Relaxed crystal structures

YBiO3 (Pnma), relaxed in HSE06+D3:
{"group": "Pnma", "cell": {"a": 9.023, "b": 3.435, "c": 8.822}, "sites": [["Y", "4c", -0.0037, 0.25, 0.1764], ["Bi", "4c", 0.318, 0.25, 0.9761], ["O", "4c", 0.0336, 0.25, 0.6356], ["O", "4c", 0.2266, 0.25, 0.3139], ["O", "4c", 0.4025, 0.25, 0.5631]]}

CaBiO2Cl (Pnma), relaxed in HSE06+D3:
{"group": "Pnma", "cell": {"a": 12.408, "b": 4.101, "c": 7.606}, "sites": [["Ca", "4c", 0.0878, 0.25, 0.6179], ["Bi", "4c", 0.0847, 0.25, 0.1346], ["O", "4c", -0.0103, 0.25, 0.8917], ["O", "4c", -0.0127, 0.25, 0.3598], ["Cl", "4c", 0.2717, 0.25, 0.8553]]}

BiCdO2Br (Pnma), relaxed in HSE06+D3:
{"group": "Pnma", "cell": {"a": 7.783, "b": 3.935, "c": 12.298}, "sites": [["Cd", "4c", 0.6073, 0.25, 0.0857], ["Bi", "4c", 0.1335, 0.25, 0.0873], ["O", "4c", 0.8884, 0.25, -0.0033], ["O", "4c", 0.3552, 0.25, -0.0117], ["Br", "4c", 0.5851, 0.25, 0.7698]]}

BiCdO2Cl (Pnma), relaxed in HSE06+D3:
{"group": "Pnma", "cell": {"a": 12.7, "b": 4.155, "c": 7.543}, "sites": [["Cd", "4c", 0.0657, 0.25, 0.6291], ["Bi", "4c", 0.0941, 0.25, 0.1159], ["O", "4c", -0.0236, 0.25, 0.9024], ["O", "4c", 0.0046, 0.25, 0.3541], ["Cl", "4c", 0.2419, 0.25, 0.7756]]}

BiCdO2Br (Pnma), relaxed in HSE06+D3:
{"group": "Pnma", "cell": {"a": 13.299, "b": 4.158, "c": 7.565}, "sites": [["Cd", "4c", 0.0642, 0.25, 0.6278], ["Bi", "4c", 0.0889, 0.25, 0.1171], ["O", "4c", -0.0219, 0.25, 0.9008], ["O", "4c", 0.0034, 0.25, 0.355], ["Br", "4c", 0.2418, 0.25, 0.7762]]}

BiCdO2I (Pnma), relaxed in HSE06+D3:
{"group": "Pnma", "cell": {"a": 14.174, "b": 4.183, "c": 7.579}, "sites": [["Cd", "4c", 0.0611, 0.25, 0.6268], ["Bi", "4c", 0.0824, 0.25, 0.1179], ["O", "4c", -0.0208, 0.25, 0.9], ["O", "4c", 0.0024, 0.25, 0.3555], ["I", "4c", 0.2404, 0.25, 0.772]]}

BiCdO2F (Pnma), relaxed in r2SCAN+rVV10:
{"group": "Pnma", "cell": {"a": 10.264, "b": 4.218, "c": 7.455}, "sites": [["Cd", "4c", 0.0656, 0.25, 0.6364], ["Bi", "4c", 0.1222, 0.25, 0.1101], ["O", "4c", -0.0369, 0.25, 0.9156], ["O", "4c", 0.0062, 0.25, 0.3494], ["F", "4c", 0.246, 0.25, 0.7923]]}

SrBiO2I (Pnma), relaxed in r2SCAN+rVV10:
{"group": "Pnma", "cell": {"a": 8.074, "b": 4.167, "c": 13.503}, "sites": [["Sr", "4c", 0.6222, 0.25, 0.0908], ["Bi", "4c", 0.1284, 0.25, 0.0785], ["O", "4c", 0.8953, 0.25, -0.0094], ["O", "4c", 0.3535, 0.25, 0.0004], ["I", "4c", 0.6293, 0.25, 0.753]]}

BaBiO2I (Pnma), relaxed in HSE06+D3:
{"group": "Pnma", "cell": {"a": 8.113, "b": 4.248, "c": 13.727}, "sites": [["Ba", "4c", 0.6249, 0.25, 0.0982], ["Bi", "4c", 0.1203, 0.25, 0.0784], ["O", "4c", 0.9061, 0.25, -0.0172], ["O", "4c", 0.3415, 0.25, 0.0027], ["I", "4c", 0.6358, 0.25, 0.7562]]}

BaBiO2Br (Pnma), relaxed in r2SCAN+rVV10:
{"group": "Pnma", "cell": {"a": 8.042, "b": 4.228, "c": 13.262}, "sites": [["Ba", "4c", 0.6231, 0.25, 0.1076], ["Bi", "4c", 0.1226, 0.25, 0.0815], ["O", "4c", 0.9047, 0.25, -0.017], ["O", "4c", 0.3443, 0.25, 0.0015], ["Br", "4c", 0.636, 0.25, 0.7566]]}

PbBiO2Cl (Pnma), relaxed in r2SCAN+rVV10:
{"group": "Pnma", "cell": {"a": 7.812, "b": 3.99, "c": 12.375}, "sites": [["Pb", "4c", 0.6203, 0.25, 0.1031], ["Bi", "4c", 0.1261, 0.25, 0.0944], ["O", "4c", 0.8912, 0.25, -0.0101], ["O", "4c", 0.3603, 0.25, 0.0041], ["Cl", "4c", 0.6304, 0.25, 0.7571]]}

SrBiO2Br (Pnma), relaxed in HSE06+D3:
{"group": "Pnma", "cell": {"a": 7.854, "b": 4.072, "c": 12.544}, "sites": [["Sr", "4c", 0.6211, 0.25, 0.101], ["Bi", "4c", 0.1289, 0.25, 0.0854], ["O", "4c", 0.8955, 0.25, -0.0104], ["O", "4c", 0.354, 0.25, 0.0001], ["Br", "4c", 0.6301, 0.25, 0.7532]]}

BaBiO2I (Cmcm), relaxed in HSE06+D3:
{"group": "Cmcm", "cell": {"a": 6.019, "b": 13.703, "c": 5.789}, "sites": [["Ba", "4c", 0, 0.1029, 0.25], ["Bi", "4c", 0, 0.4287, 0.25], ["O", "8e", 0.2786, 0, 0], ["I", "4c", 0, 0.7523, 0.25]]}

BaBiO2I (I41/amd), relaxed in HSE06+D3:
{"group": "I4_1/amd", "origin": 2, "cell": {"a": 5.886, "c": 27.544}, "sites": [["Ba", "8e", 0, 0.25, 0.552], ["Bi", "8e", 0, 0.25, 0.0351], ["O", "16f", 0.2247, 0, 0], ["I", "4a", 0, 0.75, 0.125], ["I", "4b", 0, 0.25, 0.375]]}
